Relaxed crystal structures

Sc2Hf5S13 (R3), relaxed in r2SCAN+rVV10:
{"group": "R3", "cell": {"a": 13.153, "c": 17.901}, "sites": [["Hf", "3a", 0, 0, 0], ["Hf", "9b", 0.3036, 0.0708, 0.0011], ["Hf", "9b", 0.6925, 0.9245, -0.0025], ["Hf", "9b", 0.613, 0.1489, 0.0067], ["Sc", "9b", 0.3839, 0.844, -0.009], ["Sc", "3a", 0, 0, 0.4954], ["S", "3a", 0, 0, 0.2482], ["S", "9b", 0.3138, 0.0819, 0.252], ["S", "9b", 0.6859, 0.9238, 0.2534], ["S", "9b", 0.6145, 0.154, 0.2538], ["S", "9b", 0.3823, 0.8414, 0.2528], ["S", "3a", 0, 0, 0.7486], ["S", "9b", 0.3077, 0.0749, 0.7453], ["S", "9b", 0.6898, 0.9204, 0.7468], ["S", "9b", 0.6162, 0.1564, 0.7463], ["S", "9b", 0.3854, 0.8463, 0.7466]]}

CsSc3S4 (R-3m), relaxed in r2SCAN+rVV10:
{"group": "R-3m", "cell": {"a": 3.756, "c": 41.717}, "sites": [["Cs", "3a", 0, 0, 0], ["Sc", "3b", 0, 0, 0.5], ["Sc", "6c", 0, 0, 0.2381], ["S", "6c", 0, 0, 0.1313], ["S", "6c", 0, 0, 0.3955]]}

ScS (P63/mmc), relaxed in r2SCAN+rVV10:
{"group": "P6_3/mmc", "cell": {"a": 3.629, "c": 12.338}, "sites": [["Sc", "4f", "1/3", "2/3", 0.1165], ["S", "2a", 0, 0, 0], ["S", "2d", "1/3", "2/3", 0.75]]}

K2Sc8S9 (P63/mmc), relaxed in r2SCAN+rVV10:
{"group": "P6_3/mmc", "cell": {"a": 3.677, "c": 65.642}, "sites": [["K", "4f", "1/3", "2/3", 0.0321], ["S", "4e", 0, 0, 0.065], ["Sc", "4f", "2/3", "1/3", 0.0871], ["S", "4f", "1/3", "2/3", 0.11], ["Sc", "4e", 0, 0, 0.1321], ["S", "4f", "2/3", "1/3", 0.1568], ["Sc", "4e", 0, 0, 0.1819], ["S", "4f", "1/3", "2/3", 0.2034], ["Sc", "4f", "2/3", "1/3", 0.2251], ["S", "2b", 0, 0, 0.25]]}

Sc4Zr9S24 (P-31m), relaxed in r2SCAN+rVV10:
{"group": "P-31m", "cell": {"a": 12.723, "c": 6.067}, "sites": [["Sc", "1a", 0, 0, 0], ["Sc", "1b", 0, 0, 0.5], ["Sc", "2c", "1/3", "2/3", 0], ["Zr", "3f", 0.5, 0, 0], ["Zr", "6i", 0.171, 0.829, 0], ["S", "6k", 0.163, 0, 0.2455], ["S", "6k", 0.6688, 0, 0.2362], ["S", "12l", 0.4983, 0.1653, 0.2378]]}

Ta3AsS6 (P6322), relaxed in r2SCAN+rVV10:
{"group": "P6_322", "cell": {"a": 5.748, "c": 13.019}, "sites": [["Ta", "2a", 0, 0, 0], ["Ta", "4f", "1/3", "2/3", 0.9989], ["As", "2c", "1/3", "2/3", 0.25], ["S", "12i", 0.3325, 0.0037, 0.3792]]}

Sc2Zr5S13 (P-1), relaxed in r2SCAN+rVV10:
{"group": "P-1", "cell": {"a": 13.241, "b": 13.228, "c": 6.063, "alpha": 89.73, "beta": 90.13, "gamma": 120.01}, "sites": [["Sc", "1a", 0, 0, 0], ["Sc", "1b", 0, 0, 0.5], ["Sc", "2i", 0.3106, 0.0773, 0.0009], ["Zr", "2i", 0.6128, 0.1507, -0.0024], ["Zr", "2i", 0.9186, 0.2322, -0.001], ["Zr", "2i", 0.2363, 0.312, 0.0018], ["Zr", "2i", 0.536, 0.3798, -0.0006], ["Zr", "2i", 0.8448, 0.462, -0.0059], ["S", "2i", 0.3334, 0.6657, 0.2418], ["S", "2i", 0.6431, 0.7431, 0.2351], ["S", "2i", 0.9492, 0.8233, 0.2461], ["S", "2i", 0.254, 0.8963, 0.2356], ["S", "2i", 0.5639, 0.9746, 0.2384], ["S", "2i", 0.8749, 0.0504, 0.2453], ["S", "2i", 0.1753, 0.1255, 0.2463], ["S", "2i", 0.4892, 0.206, 0.2374], ["S", "2i", 0.7958, 0.2825, 0.2373], ["S", "2i", 0.1015, 0.356, 0.2361], ["S", "2i", 0.4102, 0.4347, 0.2392], ["S", "2i", 0.719, 0.513, 0.2367], ["S", "2i", 0.0245, 0.5893, 0.2384]]}

Sc4Zr9S24 (C2/m), relaxed in r2SCAN+rVV10:
{"group": "C2/m", "cell": {"a": 12.706, "b": 22.036, "c": 6.073, "beta": 89.51}, "sites": [["Sc", "2a", 0, 0, 0], ["Sc", "2c", 0, 0, 0.5], ["Sc", "4g", 0, 0.1682, 0], ["Zr", "4g", 0, 0.3308, 0], ["Zr", "2b", 0, 0.5, 0], ["Zr", "8j", 0.2527, 0.0856, -0.0023], ["Zr", "4e", 0.25, 0.25, 0], ["S", "4i", 0.8357, 0, 0.2473], ["S", "4i", 0.3306, 0, 0.2331], ["S", "8j", 0.8322, 0.1657, 0.2338], ["S", "8j", 0.832, 0.3338, 0.2402], ["S", "8j", 0.0816, 0.0812, 0.2452], ["S", "8j", 0.0828, 0.2504, 0.2373], ["S", "8j", 0.0827, 0.4168, 0.2381]]}

Sc4Hf9S24 (C2/m), relaxed in r2SCAN+rVV10:
{"group": "C2/m", "cell": {"a": 12.588, "b": 21.838, "c": 6.078, "beta": 89.57}, "sites": [["Sc", "2a", 0, 0, 0], ["Sc", "2c", 0, 0, 0.5], ["Sc", "4g", 0, 0.1687, 0], ["Hf", "4g", 0, 0.3311, 0], ["Hf", "2b", 0, 0.5, 0], ["Hf", "8j", 0.2531, 0.0856, -0.0011], ["Hf", "4e", 0.25, 0.25, 0], ["S", "4i", 0.834, 0, 0.2451], ["S", "4i", 0.3311, 0, 0.232], ["S", "8j", 0.831, 0.1656, 0.2329], ["S", "8j", 0.8325, 0.3336, 0.2393], ["S", "8j", 0.0832, 0.0815, 0.2453], ["S", "8j", 0.0835, 0.2513, 0.2368], ["S", "8j", 0.0825, 0.4169, 0.2364]]}

Sc4Zr9S24 (C2/m), relaxed in r2SCAN:
{"group": "C2/m", "cell": {"a": 12.76, "b": 22.136, "c": 6.214, "beta": 89.43}, "sites": [["Sc", "2a", 0, 0, 0], ["Sc", "2c", 0, 0, 0.5], ["Sc", "4g", 0, 0.1679, 0], ["Zr", "4g", 0, 0.3307, 0], ["Zr", "2b", 0, 0.5, 0], ["Zr", "8j", 0.2523, 0.0854, -0.0022], ["Zr", "4e", 0.25, 0.25, 0], ["S", "4i", 0.8368, 0, 0.2436], ["S", "4i", 0.3302, 0, 0.226], ["S", "8j", 0.8322, 0.1656, 0.2268], ["S", "8j", 0.8317, 0.3339, 0.2331], ["S", "8j", 0.081, 0.0806, 0.2416], ["S", "8j", 0.0826, 0.2504, 0.2302], ["S", "8j", 0.0828, 0.4168, 0.2308]]}

Sc4Zr9S24 (C2/m), relaxed in r2SCAN+rVV10:
{"group": "C2/m", "cell": {"a": 12.769, "b": 22.107, "c": 7.34, "beta": 125.69}, "sites": [["Sc", "2a", 0, 0, 0], ["Sc", "2c", 0, 0, 0.5], ["Sc", "4g", 0, 0.1688, 0], ["Zr", "4g", 0, 0.3309, 0], ["Zr", "2b", 0, 0.5, 0], ["Zr", "8j", 0.2589, 0.0854, 0.0306], ["Zr", "4e", 0.25, 0.25, 0], ["S", "4i", 0.2486, 0, 0.2497], ["S", "4i", 0.75, 0, 0.238], ["S", "8j", 0.2466, 0.1679, 0.2454], ["S", "8j", 0.2465, 0.3353, 0.2334], ["S", "8j", 0.9927, 0.0815, 0.2423], ["S", "8j", 0.9966, 0.2501, 0.2394], ["S", "8j", 1.0016, 0.4179, 0.2437]]}

Sc4Zr9S24 (P-3m1), relaxed in r2SCAN+rVV10:
{"group": "P-3m1", "cell": {"a": 7.334, "c": 17.966}, "sites": [["Sc", "1a", 0, 0, 0], ["Sc", "3e", 0.5, 0, 0], ["Zr", "1b", 0, 0, 0.5], ["Zr", "2d", "1/3", "2/3", 0.1664], ["Zr", "6i", 0.1667, 0.8333, 0.333], ["S", "2c", 0, 0, 0.253], ["S", "6i", 0.4953, 0.5047, 0.2499], ["S", "2d", "2/3", "1/3", 0.0761], ["S", "6i", 0.1666, 0.8334, 0.0834], ["S", "2d", "1/3", "2/3", 0.4138], ["S", "6i", 0.837, 0.163, 0.4155]]}

Sc4Zr9S24 (Cm), relaxed in r2SCAN+rVV10:
{"group": "Cm", "cell": {"a": 6.372, "b": 11.037, "c": 23.665, "beta": 95.16}, "sites": [["Zr", "2a", 0, 0, 0], ["Sc", "4b", -0.0012, 0.3339, 0.004], ["S", "2a", 0.6817, 0, 0.0697], ["S", "4b", 0.6896, 0.3382, 0.0697], ["S", "2a", 0.3119, 0, -0.0547], ["S", "4b", 0.313, 0.3327, -0.0529], ["Sc", "2a", 0.3744, 0, 0.1274], ["Sc", "2a", 0.7512, 0, 0.2622], ["Zr", "4b", 0.7527, 0.3333, 0.2647], ["S", "2a", 0.0729, 0, 0.1994], ["S", "4b", 0.0599, 0.335, 0.1995], ["S", "2a", 0.4367, 0, 0.3226], ["S", "4b", 0.4384, 0.3334, 0.322], ["Zr", "2a", 0.8337, 0, 0.5102], ["Zr", "4b", 0.8337, 0.3333, 0.5101], ["S", "2a", 0.1464, 0, 0.4488], ["S", "4b", 0.1466, 0.3334, 0.4488], ["S", "2a", 0.5206, 0, 0.571], ["S", "4b", 0.5207, 0.3333, 0.571], ["Zr", "2a", 0.9165, 0, 0.7585], ["Zr", "4b", 0.9165, 0.3333, 0.7585], ["S", "2a", 0.2293, 0, 0.6971], ["S", "4b", 0.2294, 0.3333, 0.6971], ["S", "2a", 0.6035, 0, 0.8194], ["S", "4b", 0.6035, 0.3333, 0.8194]]}
